Relaxed structures: Pnma Ca2Sn(100) on I-42m Ag2BaGeS4(001)

2 cells of Ca2Sn(100) on 2 of Ag2BaGeS4(001), with [001] along [1-10]; the film is strained by +1.1% and −4.4% in the plane and +2.1% along its normal. The learned potential PET-MAD placed the film on the substrate, for up to three pairs of terminations. DFT then relaxed up to 6 Å on each side of the interface, with the rest of the substrate held and the rest of the film rigid, and the same atoms of each slab alone.

The interface (24 Ag, 12 Ba, 48 Ca, 12 Ge, 48 S and 24 Sn atoms), relaxed in r2SCAN+rVV10:
168
Lattice="6.8125 6.8125 0 -6.8125 6.8125 0 0 0 61.44" pbc="T T F"
S 1.258 1.415 6.648
S -1.277 5.429 6.635
S 1.258 8.227 6.648
S -1.277 12.242 6.635
Ag -0.01 3.42 6.731
Ag -0.01 10.233 6.731
Ge -0.007 0.008 7.813
Ge -0.007 6.82 7.813
Ba -3.407 3.408 8.074
Ba 3.406 3.408 8.074
S -5.502 5.57 9.129
S 1.311 5.57 9.129
S -1.315 8.065 9.146
S 5.498 8.065 9.146
Ag -0.001 3.415 9.835
Ag 0 10.227 9.835
Ag -3.41 6.813 9.944
Ag 3.403 6.813 9.944
S 2.094 2.119 10.717
S -2.097 4.698 10.719
S 2.094 8.931 10.717
S -2.097 11.51 10.719
Ba 0 0 11.948
Ge -3.406 3.406 11.948
Ge 3.406 3.406 11.948
Ba 0 6.813 11.948
S -2.113 2.113 13.199
S -4.7 4.7 13.199
S 2.113 4.7 13.199
S -2.113 8.925 13.199
Ag 0 3.406 13.948
Ag -3.406 6.813 13.948
Ag 3.406 6.812 13.948
Ag 0 10.219 13.948
S 1.293 1.293 14.698
S -1.293 5.519 14.698
S 5.519 5.519 14.698
S 1.293 8.106 14.698
Ge 0 0 15.949
Ba -3.406 3.406 15.949
Ba 3.406 3.406 15.949
Ge 0 6.813 15.949
S -1.293 1.293 17.2
S -5.519 5.519 17.2
S 1.293 5.519 17.2
S -1.293 8.106 17.2
Ag 0 3.406 17.949
Ag -3.406 6.813 17.949
Ag 3.406 6.812 17.949
Ag 0 10.219 17.949
S 2.113 2.113 18.698
S -2.113 4.7 18.698
S 4.7 4.7 18.698
S 2.113 8.925 18.698
Ba 0 0 19.949
Ge -3.406 3.406 19.949
Ge 3.406 3.406 19.949
Ba 0 6.813 19.949
S -2.113 2.113 21.2
S -4.7 4.7 21.2
S 2.113 4.7 21.2
S -2.113 8.925 21.2
Ag 0 3.406 21.949
Ag -3.406 6.813 21.949
Ag 3.406 6.812 21.949
Ag 0 10.219 21.949
S 1.293 1.293 22.699
S -1.293 5.519 22.699
S 5.519 5.519 22.699
S 1.293 8.106 22.699
Ge 0 0 23.95
Ba -3.406 3.406 23.95
Ba 3.406 3.406 23.95
Ge 0 6.813 23.95
S -1.25 1.315 25.22
S -5.486 5.532 25.179
S 1.266 5.518 25.23
S -1.304 8.104 25.197
Ag 3.397 6.86 25.916
Ag -0.026 10.24 25.911
Ag 0.039 3.392 25.985
Ag -3.419 6.861 25.971
S -2.209 4.659 26.707
S 4.757 4.816 26.681
S 2.009 8.87 26.723
S -4.576 9.016 26.843
Ba -6.658 6.813 27.896
Ba -0.144 6.752 27.961
Ge 3.328 10.13 27.975
Ge 3.527 3.595 28.073
S -1.945 2.045 29.028
S 2.09 4.786 29.301
S -1.949 9.162 29.365
S 2.168 11.409 29.373
Ag 5.002 7.27 31.029
Ca -2.651 3.573 31.141
Ca 0.025 10.401 31.134
Ca 2.94 3.002 31.328
Ca 2.108 6.357 31.841
Ag -1.216 6.332 32.09
Sn 5 5.41 32.936
Sn 0.129 4.078 32.994
Sn 1.914 9.139 33.166
Sn -3.337 7.54 33.282
Ca 0.378 0.942 33.477
Ca -2.949 4.595 34.116
Ca -0.227 7.341 34.829
Ca 3.102 3.739 34.869
Ca 0.399 11.269 35.244
Ca 3.87 7.769 35.261
Ca -0.298 3.718 36.284
Ca -3.753 7.157 36.372
Sn 0.113 0.756 37.108
Sn -3.293 4.162 37.108
Sn 1.813 5.864 37.145
Sn -1.593 9.27 37.145
Ca 4.784 5.429 37.91
Ca 1.378 8.835 37.91
Ca 2.144 2.801 38.935
Ca -1.262 6.207 38.935
Ca 4.779 8.819 39.351
Ca 1.373 12.226 39.351
Ca 2.135 6.19 40.38
Ca -1.272 9.596 40.38
Sn 5.102 5.749 41.141
Sn 1.696 9.155 41.141
Sn -0.006 4.048 41.182
Sn -3.412 7.454 41.182
Ca 0.431 1.077 41.943
Ca -2.975 4.484 41.943
Ca 3.074 3.71 42.975
Ca -0.332 7.116 42.975
Ca 3.846 7.908 43.39
Ca 0.44 11.315 43.39
Ca -0.325 3.725 44.412
Ca -3.731 7.131 44.412
Sn 0.113 0.756 45.183
Sn -3.293 4.162 45.183
Sn 1.813 5.864 45.22
Sn -1.593 9.27 45.22
Ca 4.784 5.429 45.985
Ca 1.378 8.835 45.985
Ca 2.144 2.801 47.01
Ca -1.262 6.207 47.01
Ca 4.779 8.819 47.426
Ca 1.373 12.226 47.426
Ca 2.135 6.19 48.456
Ca -1.272 9.596 48.456
Sn 5.102 5.749 49.217
Sn 1.696 9.155 49.217
Sn -0.006 4.048 49.258
Sn -3.412 7.454 49.258
Ca 0.419 1.063 50.011
Ca -2.988 4.469 50.011
Ca 3.07 3.721 51.066
Ca -0.337 7.127 51.066
Ca 3.808 7.865 51.563
Ca 0.402 11.271 51.563
Ca -0.426 3.628 52.401
Ca -3.832 7.034 52.401
Sn 0.041 0.688 53.179
Sn -3.365 4.094 53.179
Sn 1.722 5.774 53.575
Sn -1.684 9.18 53.575
Ca 4.828 5.47 54.329
Ca 1.422 8.877 54.329
Ca 2.111 2.755 54.727
Ca -1.295 6.161 54.727

The strained slab of Pnma Ca2Sn(100) alone (48 Ca and 24 Sn atoms), relaxed in r2SCAN+rVV10:
72
Lattice="6.8125 6.8125 0 -6.8125 6.8125 0 0 0 38.4" pbc="T T F"
Ca -2.023 2.039 7.673
Ca -5.43 5.444 7.673
Ca 2.084 6.145 8.064
Ca -1.322 9.551 8.064
Sn 5.185 5.839 8.847
Sn 1.778 9.246 8.847
Sn 0.052 4.113 9.197
Sn -3.354 7.519 9.197
Ca 0.529 1.184 9.963
Ca -2.877 4.59 9.962
Ca 3.107 3.76 10.812
Ca -0.3 7.167 10.812
Ca 3.839 7.899 11.329
Ca 0.434 11.305 11.33
Ca -0.309 3.751 12.354
Ca -3.715 7.158 12.354
Sn 0.111 0.762 13.127
Sn -3.295 4.169 13.127
Sn 1.812 5.87 13.164
Sn -1.594 9.277 13.164
Ca 4.782 5.436 13.929
Ca 1.376 8.842 13.929
Ca 2.142 2.808 14.954
Ca -1.264 6.214 14.954
Ca 4.777 8.826 15.37
Ca 1.371 12.233 15.37
Ca 2.133 6.197 16.399
Ca -1.274 9.603 16.399
Sn -0.007 4.054 17.202
Sn 5.1 5.755 17.16
Sn -3.414 7.461 17.202
Sn 1.694 9.162 17.16
Ca 0.429 1.084 17.962
Ca -2.977 4.49 17.962
Ca 3.072 3.717 18.995
Ca -0.334 7.123 18.995
Ca 3.844 7.915 19.409
Ca 0.438 11.321 19.409
Ca -0.327 3.731 20.431
Ca -3.733 7.138 20.431
Sn 0.111 0.762 21.202
Sn -3.295 4.169 21.202
Sn 1.812 5.87 21.239
Sn -1.594 9.277 21.239
Ca 4.782 5.436 22.004
Ca 1.376 8.842 22.004
Ca 2.142 2.808 23.029
Ca -1.264 6.214 23.029
Ca 4.777 8.826 23.445
Ca 1.371 12.233 23.445
Ca 2.133 6.197 24.475
Ca -1.274 9.603 24.475
Sn 5.1 5.755 25.236
Sn 1.694 9.162 25.236
Sn -0.007 4.054 25.277
Sn -3.414 7.461 25.277
Ca 0.417 1.069 26.03
Ca -2.99 4.476 26.03
Ca 3.068 3.727 27.085
Ca -0.338 7.134 27.085
Ca 3.807 7.872 27.582
Ca 0.4 11.278 27.582
Ca -0.428 3.634 28.42
Ca -3.834 7.041 28.42
Sn 0.039 0.694 29.198
Sn -3.367 4.101 29.198
Sn 1.72 5.78 29.594
Sn -1.686 9.187 29.594
Ca 4.826 5.477 30.348
Ca 1.42 8.883 30.348
Ca 2.109 2.761 30.746
Ca -1.297 6.168 30.746
